Relaxed crystal structures

YSc4Si3 (Cmcm), relaxed in PBE:
{"group": "Cmcm", "cell": {"a": 14.004, "b": 7.968, "c": 5.904}, "sites": [["Y", "4c", 0, 0.2358, 0.25], ["Sc", "8g", 0.1246, 0.8769, 0.25], ["Sc", "8e", 0.3334, 0, 0], ["Si", "4c", 0, 0.6108, 0.25], ["Si", "8g", 0.2013, 0.1966, 0.25]]}

YSc5Si4 (Amm2), relaxed in PBE:
{"group": "Amm2", "cell": {"a": 4.017, "b": 9.951, "c": 10.063}, "sites": [["Y", "2b", 0.5, 0, 0.175], ["Sc", "2b", 0.5, 0, 0.8234], ["Sc", "4e", 0.5, 0.3264, 0.0021], ["Sc", "4d", 0, 0.2506, 0.2499], ["Si", "2a", 0, 0, 0.3854], ["Si", "2a", 0, 0, 0.6257], ["Si", "4d", 0, 0.1246, 0.9944]]}

YSc4Si3 (P-31m), relaxed in PBE:
{"group": "P-31m", "cell": {"a": 7.975, "c": 6.059}, "sites": [["Y", "2c", "1/3", "2/3", 0], ["Sc", "2d", "1/3", "2/3", 0.5], ["Sc", "6k", 0.2408, 0, 0.2591], ["Si", "6k", 0.6073, 0, 0.2716]]}

YSc4Si3 (P1), relaxed in PBE:
{"group": "P1", "cell": {"a": 7.975, "b": 8.005, "c": 5.979, "alpha": 89.94, "beta": 89.96, "gamma": 119.87}, "sites": [["Y", "1a", 0.3333, 0.6667, 0], ["Y", "1a", 0.2381, 0.02, 0.2429], ["Sc", "1a", 0.3359, 0.701, 0.5015], ["Sc", "1a", 0.6676, 0.365, 0.0001], ["Sc", "1a", 0.665, 0.3343, 0.5015], ["Sc", "1a", -0.001, 0.2625, 0.257], ["Sc", "1a", 0.7582, 0.7756, 0.2623], ["Sc", "1a", 0.761, 0.0164, 0.7558], ["Sc", "1a", -0.0042, 0.7692, 0.7457], ["Sc", "1a", 0.2407, 0.2581, 0.7371], ["Si", "1a", 0.6121, 0.0215, 0.238], ["Si", "1a", 0.9906, 0.613, 0.2638], ["Si", "1a", 0.4041, 0.4216, 0.2899], ["Si", "1a", 0.3948, 0.0202, 0.7595], ["Si", "1a", 0.9939, 0.4074, 0.7379], ["Si", "1a", 0.6048, 0.6173, 0.7166]]}

Y3Sc2Si3 (P63/mcm), relaxed in PBE:
{"group": "P6_3/mcm", "cell": {"a": 8.284, "c": 6.045}, "sites": [["Sc", "4d", "1/3", "2/3", 0], ["Y", "6g", 0.2467, 0, 0.25], ["Si", "6g", 0.6012, 0, 0.25]]}
